Relaxed structures: AgIn3

One point defect at a time was put into AgIn3: Ag-on-In antisite (8-fold site); In vacancy (10-fold site). The perfect cell has 24 atoms. Its lattice was held, and the atoms relaxed.

AgIn3 (Pm-3m), relaxed in r2SCAN (VASP):
{"group": "Pm-3m", "cell": {"a": 6.721}, "sites": [["Ag", "3c", 0, 0.5, 0.5], ["In", "1a", 0, 0, 0], ["In", "8g", 0.2586, 0.2586, 0.2586]]}

AgIn3 (Pm-3m), relaxed in PBEsol (VASP):
{"group": "Pm-3m", "cell": {"a": 6.666}, "sites": [["Ag", "3c", 0, 0.5, 0.5], ["In", "1a", 0, 0, 0], ["In", "8g", 0.2586, 0.2586, 0.2586]]}

A neutral Ag-on-In antisite (8-fold site) in AgIn3 (Pm-3m), 24-atom cell, relaxed in r2SCAN (VASP):
{"group": "Fm-3m", "cell": {"a": 13.441}, "sites": [["Ag", "4a", 0, 0, 0], ["Ag", "24d", 0, 0.25, 0.25], ["In", "4b", 0, 0, 0.5], ["In", "32f", 0.124, 0.124, 0.124], ["In", "32f", 0.1304, 0.1304, 0.3696]]}

A neutral Ag-on-In antisite (8-fold site) in AgIn3 (Pm-3m), 24-atom cell, relaxed in PBEsol (VASP):
{"group": "Fm-3m", "cell": {"a": 13.333}, "sites": [["Ag", "4a", 0, 0, 0], ["Ag", "24d", 0, 0.25, 0.25], ["In", "4b", 0, 0, 0.5], ["In", "32f", 0.124, 0.124, 0.124], ["In", "32f", 0.1304, 0.1304, 0.3696]]}

A neutral In vacancy (10-fold site) in AgIn3 (Pm-3m), 24-atom cell, relaxed in r2SCAN (VASP):
{"group": "F-43m", "cell": {"a": 13.441}, "sites": [["Ag", "24g", 0, 0.25, 0.75], ["In", "4b", 0, 0, 0.5], ["In", "16e", 0.1191, 0.1191, 0.8809], ["In", "16e", 0.1192, 0.1192, 0.1192], ["In", "16e", 0.131, 0.131, 0.369], ["In", "16e", 0.1311, 0.1311, 0.6311]]}

A neutral In vacancy (10-fold site) in AgIn3 (Pm-3m), 24-atom cell, relaxed in PBEsol (VASP):
{"group": "R3m", "cell": {"a": 9.428, "c": 23.093}, "sites": [["Ag", "9b", 0, 0.5, 0.9944], ["Ag", "9b", 0.1667, 0.3333, 0.8277], ["In", "3a", 0, 0, 0.1135], ["In", "3a", 0, 0, 0.3633], ["In", "3a", 0, 0, 0.4944], ["In", "3a", 0, 0, 0.6257], ["In", "3a", 0, 0, 0.8755], ["In", "9b", 0.0154, 0.5077, 0.6213], ["In", "9b", 0.0164, 0.5082, 0.8714], ["In", "9b", 0.1748, 0.3496, 0.7007], ["In", "9b", 0.1751, 0.3501, 0.4506]]}
